Relaxed structures from a DFT study of SiI3N(C(CH3)(NCH3))(CH3) adsorbed on Si-terminated NiSi2(111)

They can include metastable forms and reference structures, such as a clean host or a free molecule. Learned potentials proposed many of the starting structures, and made any amorphous part.

A slab (C4H9I3N2Ni48Si97), relaxed in rev-vdW-DF2 with the first 72 atoms held:
163
Lattice="13.3188 0 0 -6.6594 11.5344 0 0 0 30" pbc="T T F"
Si 2.22 0 6
Si 8.879 0 6
Si -1.11 1.922 6
Si 5.549 1.922 6
Si 2.22 3.845 6
Si 8.879 3.845 6
Si -1.11 5.767 6
Si 5.55 5.767 6
Si -4.44 7.69 6
Si 2.22 7.69 6
Si -1.11 9.612 6
Si 5.55 9.612 6
Ni 4.44 0 6.785
Ni 11.099 0 6.785
Ni 1.11 1.922 6.785
Ni 7.769 1.922 6.785
Ni -2.22 3.845 6.785
Ni 4.44 3.845 6.785
Ni 1.11 5.767 6.785
Ni 7.769 5.767 6.785
Ni -2.22 7.69 6.785
Ni 4.44 7.69 6.785
Ni -5.549 9.612 6.785
Ni 1.11 9.612 6.785
Si 0 0 7.57
Si 6.659 0 7.57
Si 3.33 1.922 7.57
Si 9.989 1.922 7.57
Si 0 3.845 7.57
Si 6.659 3.845 7.57
Si -3.33 5.767 7.57
Si 3.33 5.767 7.57
Si 0 7.69 7.57
Si 6.659 7.69 7.57
Si -3.33 9.612 7.57
Si 3.33 9.612 7.57
Si 4.44 0 9.139
Si 11.099 0 9.139
Si 1.11 1.922 9.139
Si 7.769 1.922 9.139
Si -2.22 3.845 9.139
Si 4.44 3.845 9.139
Si 1.11 5.767 9.139
Si 7.769 5.767 9.139
Si -2.22 7.69 9.139
Si 4.44 7.69 9.139
Si -5.549 9.612 9.139
Si 1.11 9.612 9.139
Ni 0 0 9.924
Ni 6.659 0 9.924
Ni 3.33 1.922 9.924
Ni 9.989 1.922 9.924
Ni 0 3.845 9.924
Ni 6.659 3.845 9.924
Ni -3.33 5.767 9.924
Ni 3.33 5.767 9.924
Ni 0 7.69 9.924
Ni 6.659 7.69 9.924
Ni -3.33 9.612 9.924
Ni 3.33 9.612 9.924
Si 2.22 0 10.709
Si 8.879 0 10.709
Si -1.11 1.922 10.709
Si 5.549 1.922 10.709
Si 2.22 3.845 10.709
Si 8.879 3.845 10.709
Si -1.11 5.767 10.709
Si 5.55 5.767 10.709
Si -4.44 7.69 10.709
Si 2.22 7.69 10.709
Si -1.11 9.612 10.709
Si 5.55 9.612 10.709
Si 0.004 0.01 12.271
Si 6.664 0.012 12.28
Si 3.338 1.933 12.278
Si 9.994 1.935 12.275
Si 0.01 3.857 12.279
Si 6.666 3.854 12.279
Si -3.322 5.775 12.279
Si 3.337 5.777 12.274
Si 0.005 7.699 12.274
Si 6.664 7.696 12.277
Si -3.326 9.618 12.276
Si 3.332 9.624 12.278
Ni 2.221 0.005 13.06
Ni 8.882 0.016 13.072
Ni -1.103 1.932 13.063
Ni 5.555 1.932 13.066
Ni 2.235 3.855 13.074
Ni 8.886 3.852 13.067
Ni -1.101 5.776 13.072
Ni 5.551 5.774 13.063
Ni -4.435 7.693 13.072
Ni 2.224 7.697 13.064
Ni -1.108 9.616 13.064
Ni 5.552 9.621 13.063
Si 4.443 0.007 13.842
Si 11.102 0.008 13.845
Si 1.114 1.929 13.844
Si -5.547 9.614 13.845
Si 1.113 9.618 13.842
Si 7.768 1.938 13.873
Si -2.219 3.851 13.854
Si 4.456 3.85 13.879
Si 1.117 5.772 13.857
Si 7.766 5.763 13.859
Si -2.217 7.693 13.856
Si 4.443 7.689 13.851
Si 2.217 0.006 15.432
Si -1.107 1.933 15.44
Si 2.241 3.862 15.449
Si -4.435 7.684 15.449
Si 2.224 7.693 15.441
Si -1.107 9.617 15.445
Si 5.556 9.627 15.434
Si 8.878 0.024 15.451
Si 5.555 1.929 15.46
Si 8.883 3.854 15.465
Si -1.1 5.781 15.454
Si 5.547 5.774 15.457
Ni 4.439 0.008 16.142
Ni 11.104 0.013 16.149
Ni 1.11 1.935 16.148
Ni 1.117 9.62 16.14
Ni 7.762 1.946 16.191
Ni -2.21 3.856 16.162
Ni 4.469 3.853 16.199
Ni 1.125 5.774 16.17
Ni 7.758 5.76 16.16
Ni -2.216 7.697 16.169
Ni 4.442 7.699 16.158
Ni -5.542 9.62 16.154
Si 0.003 0.009 16.897
Si 6.668 0.004 16.89
Si 3.315 1.935 16.853
Si 9.993 1.938 16.9
Si 0.006 3.854 16.887
Si -3.33 5.773 16.908
Si 3.348 5.772 16.921
Si 0.014 7.704 16.906
Si 6.663 7.706 16.862
Si -3.324 9.626 16.893
Si 3.337 9.617 16.869
Si 6.678 3.843 17.073
H 4.968 1.316 18.76
N 6.914 3.977 18.974
H 6.33 5.984 19.048
H 8.085 5.785 19.24
H 4.925 2.954 19.481
C 7.108 5.349 19.495
C 5.217 1.911 19.65
H 9.489 2.699 19.705
C 7.396 2.985 19.752
N 6.666 1.861 19.934
I 2.754 11.13 19.989
I -1.038 10.073 20.22
C 8.736 3.118 20.4
H 4.667 1.5 20.509
H 8.996 4.172 20.544
H 6.962 5.35 20.585
Si 7.208 0.342 20.752
H 8.811 2.594 21.361
I 7.076 0.832 23.181

A slab (C4H9I3N2Ni48Si97), relaxed in rev-vdW-DF2 with the first 72 atoms held:
163
Lattice="13.3188 0 0 -6.6594 11.5344 0 0 0 30" pbc="T T F"
Si 2.22 0 6
Si 8.879 0 6
Si -1.11 1.922 6
Si 5.549 1.922 6
Si 2.22 3.845 6
Si 8.879 3.845 6
Si -1.11 5.767 6
Si 5.55 5.767 6
Si -4.44 7.69 6
Si 2.22 7.69 6
Si -1.11 9.612 6
Si 5.55 9.612 6
Ni 4.44 0 6.785
Ni 11.099 0 6.785
Ni 1.11 1.922 6.785
Ni 7.769 1.922 6.785
Ni -2.22 3.845 6.785
Ni 4.44 3.845 6.785
Ni 1.11 5.767 6.785
Ni 7.769 5.767 6.785
Ni -2.22 7.69 6.785
Ni 4.44 7.69 6.785
Ni -5.549 9.612 6.785
Ni 1.11 9.612 6.785
Si 0 0 7.57
Si 6.659 0 7.57
Si 3.33 1.922 7.57
Si 9.989 1.922 7.57
Si 0 3.845 7.57
Si 6.659 3.845 7.57
Si -3.33 5.767 7.57
Si 3.33 5.767 7.57
Si 0 7.69 7.57
Si 6.659 7.69 7.57
Si -3.33 9.612 7.57
Si 3.33 9.612 7.57
Si 4.44 0 9.139
Si 11.099 0 9.139
Si 1.11 1.922 9.139
Si 7.769 1.922 9.139
Si -2.22 3.845 9.139
Si 4.44 3.845 9.139
Si 1.11 5.767 9.139
Si 7.769 5.767 9.139
Si -2.22 7.69 9.139
Si 4.44 7.69 9.139
Si -5.549 9.612 9.139
Si 1.11 9.612 9.139
Ni 0 0 9.924
Ni 6.659 0 9.924
Ni 3.33 1.922 9.924
Ni 9.989 1.922 9.924
Ni 0 3.845 9.924
Ni 6.659 3.845 9.924
Ni -3.33 5.767 9.924
Ni 3.33 5.767 9.924
Ni 0 7.69 9.924
Ni 6.659 7.69 9.924
Ni -3.33 9.612 9.924
Ni 3.33 9.612 9.924
Si 2.22 0 10.709
Si 8.879 0 10.709
Si -1.11 1.922 10.709
Si 5.549 1.922 10.709
Si 2.22 3.845 10.709
Si 8.879 3.845 10.709
Si -1.11 5.767 10.709
Si 5.55 5.767 10.709
Si -4.44 7.69 10.709
Si 2.22 7.69 10.709
Si -1.11 9.612 10.709
Si 5.55 9.612 10.709
Si 0.008 0.017 12.274
Si 6.666 0.002 12.279
Si 3.337 1.933 12.274
Si 9.992 1.932 12.277
Si 0.006 3.859 12.28
Si 6.665 3.852 12.278
Si -3.325 5.777 12.28
Si 3.335 5.777 12.278
Si 0.006 7.698 12.278
Si 6.667 7.7 12.279
Si -3.323 9.623 12.275
Si 3.334 9.621 12.274
Ni 2.227 0.012 13.066
Ni 8.885 0.004 13.07
Ni -1.109 1.934 13.066
Ni 5.555 1.923 13.062
Ni 8.882 3.85 13.064
Ni 2.228 3.854 13.068
Ni -1.106 5.779 13.067
Ni 5.556 5.773 13.066
Ni -4.432 7.703 13.06
Ni 2.225 7.697 13.068
Ni -1.11 9.612 13.075
Ni 5.556 9.628 13.054
Si 11.103 0.007 13.85
Si 4.446 3.845 13.843
Si 4.444 7.698 13.835
Si -5.544 9.617 13.847
Si 4.445 0.001 13.855
Si 1.112 1.929 13.85
Si 7.773 1.927 13.855
Si -2.221 3.857 13.856
Si 1.111 5.773 13.86
Si 7.781 5.774 13.858
Si -2.221 7.687 13.878
Si 1.11 9.613 13.86
Si 2.232 0.014 15.443
Si -1.108 1.94 15.442
Si 5.556 1.925 15.442
Si 5.55 5.77 15.448
Si -4.435 7.708 15.448
Si 5.548 9.631 15.426
Si 8.885 0.003 15.451
Si 2.232 3.857 15.453
Si 8.882 3.856 15.462
Si -1.095 5.779 15.464
Si 2.22 7.696 15.456
Si -1.112 9.599 15.456
Ni 4.452 3.843 16.14
Ni 4.44 7.708 16.128
Ni 4.448 0 16.164
Ni 11.105 0.012 16.16
Ni 1.114 1.929 16.157
Ni 7.774 1.928 16.163
Ni -2.216 3.865 16.155
Ni 1.12 5.777 16.168
Ni 7.788 5.787 16.159
Ni -2.229 7.676 16.195
Ni -5.547 9.63 16.153
Ni 1.105 9.616 16.169
Si 6.644 7.702 16.839
Si 0.006 0.011 16.881
Si 6.667 0.007 16.888
Si 3.341 1.931 16.905
Si 10 1.935 16.893
Si 0.012 3.852 16.886
Si 6.669 3.865 16.898
Si 3.348 5.775 16.941
Si -0.002 7.686 16.927
Si -3.324 9.619 16.896
Si 3.338 9.616 16.904
Si -3.325 5.757 17.032
H -4.468 7.743 18.632
N 9.948 5.493 18.897
H 8.751 3.38 19.151
H -1.357 5.068 19.229
H 10.95 3.608 19.284
C 8.45 7.281 19.544
C -2.333 4.673 19.551
C 8.857 5.853 19.608
H 7.366 7.447 19.605
I 4.839 5.709 19.815
C 8.393 3.539 20.177
H 7.427 3.029 20.276
N 8.198 4.987 20.406
H -4.387 7.807 20.388
H -2.412 4.79 20.641
H 9.096 3.098 20.897
Si 6.758 5.438 21.449
I 7.328 7.365 22.918
I 6.395 3.546 23.016

A slab (C4H9I3N2Ni48Si97), relaxed in rev-vdW-DF2 with the first 72 atoms held:
163
Lattice="13.3188 0 0 -6.6594 11.5344 0 0 0 30" pbc="T T F"
Si 2.22 0 6
Si 8.879 0 6
Si -1.11 1.922 6
Si 5.549 1.922 6
Si 2.22 3.845 6
Si 8.879 3.845 6
Si -1.11 5.767 6
Si 5.55 5.767 6
Si -4.44 7.69 6
Si 2.22 7.69 6
Si -1.11 9.612 6
Si 5.55 9.612 6
Ni 4.44 0 6.785
Ni 11.099 0 6.785
Ni 1.11 1.922 6.785
Ni 7.769 1.922 6.785
Ni -2.22 3.845 6.785
Ni 4.44 3.845 6.785
Ni 1.11 5.767 6.785
Ni 7.769 5.767 6.785
Ni -2.22 7.69 6.785
Ni 4.44 7.69 6.785
Ni -5.549 9.612 6.785
Ni 1.11 9.612 6.785
Si 0 0 7.57
Si 6.659 0 7.57
Si 3.33 1.922 7.57
Si 9.989 1.922 7.57
Si 0 3.845 7.57
Si 6.659 3.845 7.57
Si -3.33 5.767 7.57
Si 3.33 5.767 7.57
Si 0 7.69 7.57
Si 6.659 7.69 7.57
Si -3.33 9.612 7.57
Si 3.33 9.612 7.57
Si 4.44 0 9.139
Si 11.099 0 9.139
Si 1.11 1.922 9.139
Si 7.769 1.922 9.139
Si -2.22 3.845 9.139
Si 4.44 3.845 9.139
Si 1.11 5.767 9.139
Si 7.769 5.767 9.139
Si -2.22 7.69 9.139
Si 4.44 7.69 9.139
Si -5.549 9.612 9.139
Si 1.11 9.612 9.139
Ni 0 0 9.924
Ni 6.659 0 9.924
Ni 3.33 1.922 9.924
Ni 9.989 1.922 9.924
Ni 0 3.845 9.924
Ni 6.659 3.845 9.924
Ni -3.33 5.767 9.924
Ni 3.33 5.767 9.924
Ni 0 7.69 9.924
Ni 6.659 7.69 9.924
Ni -3.33 9.612 9.924
Ni 3.33 9.612 9.924
Si 2.22 0 10.709
Si 8.879 0 10.709
Si -1.11 1.922 10.709
Si 5.549 1.922 10.709
Si 2.22 3.845 10.709
Si 8.879 3.845 10.709
Si -1.11 5.767 10.709
Si 5.55 5.767 10.709
Si -4.44 7.69 10.709
Si 2.22 7.69 10.709
Si -1.11 9.612 10.709
Si 5.55 9.612 10.709
Si 0.002 0.011 12.28
Si 6.666 0.014 12.273
Si 3.337 1.935 12.277
Si 9.998 1.931 12.277
Si 0.009 3.85 12.277
Si 6.666 3.853 12.279
Si -3.324 5.777 12.276
Si 3.337 5.773 12.275
Si 0.004 7.7 12.278
Si 6.662 7.698 12.273
Si -3.329 9.63 12.279
Si 3.333 9.619 12.278
Ni 2.219 0.02 13.075
Ni 8.884 0.009 13.067
Ni -1.105 1.931 13.071
Ni 5.558 1.93 13.074
Ni 2.227 3.852 13.065
Ni 8.889 3.852 13.067
Ni -1.103 5.771 13.055
Ni 5.556 5.774 13.071
Ni -4.44 7.701 13.06
Ni 2.223 7.689 13.066
Ni -1.108 9.63 13.06
Ni 5.55 9.614 13.068
Si 7.774 5.771 13.848
Si -2.216 7.693 13.829
Si -5.548 9.621 13.847
Si 1.113 9.616 13.837
Si 4.437 0.011 13.856
Si 11.104 0.007 13.854
Si 1.106 1.942 13.882
Si 7.775 1.928 13.856
Si -2.21 3.849 13.862
Si 4.44 3.848 13.859
Si 1.109 5.763 13.865
Si 4.439 7.689 13.856
Si 8.883 0.011 15.447
Si 8.892 3.849 15.442
Si -1.108 5.772 15.439
Si -4.443 7.702 15.438
Si 2.226 7.683 15.44
Si -1.108 9.643 15.436
Si 5.552 9.609 15.446
Si 2.216 0.034 15.453
Si -1.108 1.936 15.469
Si 5.557 1.93 15.459
Si 2.237 3.855 15.456
Si 5.558 5.779 15.452
Ni -2.219 7.705 16.124
Ni 1.118 9.617 16.135
Ni 4.435 0.02 16.168
Ni 11.104 0.004 16.16
Ni 7.779 1.932 16.165
Ni 1.099 1.968 16.202
Ni -2.203 3.857 16.17
Ni 4.452 3.854 16.169
Ni 1.104 5.759 16.18
Ni 7.779 5.774 16.154
Ni 4.44 7.692 16.169
Ni -5.542 9.623 16.152
Si -0.011 7.701 16.827
Si 6.666 0.004 16.919
Si 3.323 1.943 16.923
Si 9.998 1.935 16.905
Si 6.673 3.857 16.896
Si -3.316 5.779 16.864
Si 3.329 5.766 16.904
Si 6.67 7.696 16.918
Si -3.322 9.623 16.886
Si 3.327 9.617 16.89
Si -6.653 11.531 16.869
Si 0.003 3.897 17.067
H 12.051 1.784 18.914
N -0.334 3.732 19.015
H 0.508 1.825 19.08
H 1.088 6.803 19.075
C -0.425 2.31 19.396
H 10.144 4.424 19.525
C -1.081 4.588 19.719
H 1.328 5.18 19.768
N -0.657 5.873 19.916
C 0.807 6.135 19.898
I -0.598 9.351 20.034
I -3.982 7.355 20.118
C -2.402 4.17 20.277
H 10.864 3.087 20.417
H -0.512 2.214 20.487
Si -1.596 7.201 20.687
H 1.099 6.59 20.858
H -2.651 4.665 21.223
I -1.323 6.838 23.123

A slab (C4H9I3N2Ni48Si97), relaxed in rev-vdW-DF2 with the first 72 atoms held:
163
Lattice="13.3188 0 0 -6.6594 11.5344 0 0 0 30" pbc="T T F"
Si 2.22 0 6
Si 8.879 0 6
Si -1.11 1.922 6
Si 5.549 1.922 6
Si 2.22 3.845 6
Si 8.879 3.845 6
Si -1.11 5.767 6
Si 5.55 5.767 6
Si -4.44 7.69 6
Si 2.22 7.69 6
Si -1.11 9.612 6
Si 5.55 9.612 6
Ni 4.44 0 6.785
Ni 11.099 0 6.785
Ni 1.11 1.922 6.785
Ni 7.769 1.922 6.785
Ni -2.22 3.845 6.785
Ni 4.44 3.845 6.785
Ni 1.11 5.767 6.785
Ni 7.769 5.767 6.785
Ni -2.22 7.69 6.785
Ni 4.44 7.69 6.785
Ni -5.549 9.612 6.785
Ni 1.11 9.612 6.785
Si 0 0 7.57
Si 6.659 0 7.57
Si 3.33 1.922 7.57
Si 9.989 1.922 7.57
Si 0 3.845 7.57
Si 6.659 3.845 7.57
Si -3.33 5.767 7.57
Si 3.33 5.767 7.57
Si 0 7.69 7.57
Si 6.659 7.69 7.57
Si -3.33 9.612 7.57
Si 3.33 9.612 7.57
Si 4.44 0 9.139
Si 11.099 0 9.139
Si 1.11 1.922 9.139
Si 7.769 1.922 9.139
Si -2.22 3.845 9.139
Si 4.44 3.845 9.139
Si 1.11 5.767 9.139
Si 7.769 5.767 9.139
Si -2.22 7.69 9.139
Si 4.44 7.69 9.139
Si -5.549 9.612 9.139
Si 1.11 9.612 9.139
Ni 0 0 9.924
Ni 6.659 0 9.924
Ni 3.33 1.922 9.924
Ni 9.989 1.922 9.924
Ni 0 3.845 9.924
Ni 6.659 3.845 9.924
Ni -3.33 5.767 9.924
Ni 3.33 5.767 9.924
Ni 0 7.69 9.924
Ni 6.659 7.69 9.924
Ni -3.33 9.612 9.924
Ni 3.33 9.612 9.924
Si 2.22 0 10.709
Si 8.879 0 10.709
Si -1.11 1.922 10.709
Si 5.549 1.922 10.709
Si 2.22 3.845 10.709
Si 8.879 3.845 10.709
Si -1.11 5.767 10.709
Si 5.55 5.767 10.709
Si -4.44 7.69 10.709
Si 2.22 7.69 10.709
Si -1.11 9.612 10.709
Si 5.55 9.612 10.709
Si 0.001 0.006 12.28
Si 6.665 0.015 12.278
Si 3.333 1.935 12.276
Si 9.997 1.932 12.274
Si 0.007 3.853 12.279
Si 6.665 3.857 12.279
Si -3.319 5.778 12.275
Si 3.335 5.776 12.279
Si 0.009 7.699 12.278
Si 6.663 7.698 12.277
Si -3.324 9.626 12.272
Si 3.334 9.62 12.274
Ni 2.222 0.009 13.065
Ni 8.885 0.009 13.063
Ni -1.107 1.928 13.073
Ni 5.55 1.938 13.072
Ni 2.224 3.85 13.069
Ni 8.89 3.855 13.062
Ni -1.1 5.774 13.072
Ni 5.553 5.776 13.063
Ni -4.43 7.7 13.059
Ni 2.228 7.7 13.063
Ni -1.105 9.624 13.063
Ni 5.547 9.611 13.075
Si 4.44 0.009 13.845
Si 7.773 1.929 13.839
Si 7.77 5.774 13.841
Si -2.214 7.695 13.844
Si -5.549 9.617 13.844
Si 1.118 9.613 13.85
Si 11.1 0.001 13.857
Si 1.113 1.93 13.858
Si -2.215 3.849 13.855
Si 4.437 3.86 13.875
Si 1.125 5.773 13.861
Si 4.436 7.682 13.883
Si 2.224 0.015 15.444
Si 8.892 0.008 15.441
Si 8.89 3.855 15.442
Si -1.094 5.772 15.45
Si -4.427 7.707 15.431
Si -1.11 9.627 15.435
Si -1.109 1.928 15.454
Si 5.546 1.945 15.453
Si 2.231 3.857 15.468
Si 5.559 5.774 15.455
Si 2.229 7.702 15.458
Si 5.535 9.607 15.45
Ni 4.439 0.014 16.149
Ni 7.777 1.93 16.134
Ni 7.781 5.783 16.139
Ni -5.548 9.628 16.148
Ni 1.114 1.933 16.168
Ni -2.213 3.853 16.168
Ni 4.443 3.875 16.191
Ni 1.135 5.782 16.164
Ni -2.215 7.699 16.152
Ni 4.43 7.67 16.205
Ni 1.117 9.625 16.156
Ni 4.443 11.532 16.17
Si 0.004 0.009 16.888
Si 6.666 0.006 16.871
Si 3.333 1.944 16.913
Si 9.984 1.927 16.906
Si 6.671 3.849 16.887
Si 0.008 3.857 16.898
Si -3.328 5.78 16.895
Si -0.002 7.708 16.862
Si 6.672 7.716 16.85
Si -3.326 9.624 16.897
Si 3.33 9.606 16.923
Si 3.333 5.754 17.088
H 6.32 5.985 18.718
N 3.067 5.559 19.003
H 1.436 6.874 18.976
H 0.957 5.209 19.349
C 1.741 5.965 19.512
H 4.937 6.825 19.485
C 5.709 6.061 19.63
C 3.717 4.682 19.787
I 5.768 1.277 19.902
N 5.059 4.774 19.946
H 2.066 3.331 20.014
I 8.475 4.117 20.234
H 6.368 6.349 20.461
C 2.943 3.674 20.579
H 1.816 6.202 20.584
H 3.553 2.802 20.841
Si 6.13 3.562 20.754
H 2.6 4.123 21.527
I 5.742 3.861 23.187
